Relaxed point defects in HfMnBeO4 (Pnma)

Each is one defect in a periodic cell, named by the atoms that it adds and removes. Nearby atoms may have rearranged, and its site needn't be the most stable one. Unless it was free, the lattice is the bulk crystal's, which may come from another functional.

One O vacancy (Be16Hf16Mn16O63), relaxed in r2SCAN+U:
111
Lattice="0 -6.2963 -9.4409 0 0 -18.8817 10.5146 12.5926 9.4409" pbc="T T T"
Be 1.027 -4.722 -26.325
O 0.829 -4.722 -24.744
O 1.606 -3.392 -22.316
Be 1.259 -4.722 -21.533
Mn 2.318 -1.58 -21.308
Hf 5.219 0.016 -21.251
O 6.148 1.574 -20.128
O 0.864 -4.722 -20.014
O 0.637 -1.596 -20.046
O 3.645 -0.224 -19.921
Hf 0.048 0.003 -18.906
Mn 3.214 1.574 -18.617
Be 6.446 1.574 -18.589
O 6.797 2.912 -17.82
O 1.584 -3.389 -17.583
O 1.628 0.233 -17.596
Be 1.307 -4.722 -16.795
Mn 2.304 -1.558 -16.582
Hf 5.234 -0.002 -16.537
Hf 5.234 3.15 -16.537
O 6.069 1.574 -15.4
O 5.874 4.711 -15.359
O 8.876 6.06 -15.436
O 0.9 -4.722 -15.29
O 0.618 -1.568 -15.323
O 3.61 -0.253 -15.254
O 3.61 3.401 -15.254
Be 4.204 4.728 -14.53
Mn 2.938 1.574 -14.337
Mn 7.571 4.712 -14.098
Hf 10.487 6.309 -14.141
Hf 10.487 9.432 -14.141
Be 6.297 1.574 -13.814
O 6.844 2.92 -13.098
O 6.841 6.532 -13.101
O 9.672 7.87 -13.136
O 4.563 1.574 -12.952
O 1.599 -3.385 -12.862
O 1.606 0.244 -12.875
O 4.401 4.725 -12.947
Mn 2.318 -1.568 -11.868
Hf 5.245 -0.005 -11.817
Hf 5.245 3.154 -11.817
Mn 8.198 7.87 -11.673
O 6.108 1.574 -10.667
O 5.895 4.716 -10.653
O 8.871 6.038 -10.719
O 8.871 9.703 -10.719
O 0.845 -4.722 -10.597
O 0.637 -1.553 -10.606
O 3.625 -0.229 -10.531
O 3.625 3.377 -10.531
Be 4.212 4.721 -9.806
Hf 0.048 -3.151 -9.465
Mn 2.939 1.574 -9.548
Mn 7.581 4.707 -9.39
Hf 10.471 6.309 -9.412
Hf 10.471 9.432 -9.412
Be 6.533 1.574 -9.163
O 9.603 7.87 -8.471
O 6.868 2.902 -8.38
O 6.797 6.532 -8.379
O 9.684 11.035 -8.3
O 1.628 -3.381 -8.155
O 4.426 4.71 -8.23
O 1.584 0.241 -8.142
O 4.402 1.574 -8.065
Mn 2.304 -1.591 -7.142
Hf 5.245 0.013 -7.092
Hf 5.245 3.135 -7.092
Mn 8.194 7.87 -6.929
Be 9.482 11.027 -6.716
O 6.15 1.574 -5.951
O 8.89 6.055 -6.018
O 8.89 9.686 -6.018
O 0.618 -1.581 -5.882
O 5.874 4.733 -5.918
O 3.637 -0.227 -5.799
O 3.637 3.376 -5.799
Be 4.204 4.716 -5.089
Mn 2.957 1.574 -4.841
Mn 7.571 4.733 -4.657
Hf 10.498 6.307 -4.706
Hf 10.498 9.434 -4.706
Be 6.556 1.574 -4.439
O 9.623 7.87 -3.791
O 6.841 2.912 -3.66
O 6.844 6.524 -3.657
O 9.676 11.009 -3.567
O 4.401 4.72 -3.506
O 1.599 0.237 -3.421
O 4.375 1.574 -3.335
Be 1.356 1.574 -2.622
Hf 5.219 3.132 -2.37
Mn 8.2 7.87 -2.305
Be 9.464 11.006 -1.991
O 8.902 6.086 -1.271
O 8.902 9.655 -1.271
O 5.895 4.728 -1.213
O 3.645 3.372 -1.04
Be 4.212 4.724 -0.365
Mn 7.581 4.738 0.051
O 6.868 6.543 1.06
O 9.884 7.87 1.146
O 9.684 11.002 1.141
O 4.426 4.735 1.211
Mn 8.236 7.87 2.454
Be 9.482 11.01 2.725
O 8.876 9.681 3.446
O 9.676 11.028 5.873
Be 9.464 11.031 7.45
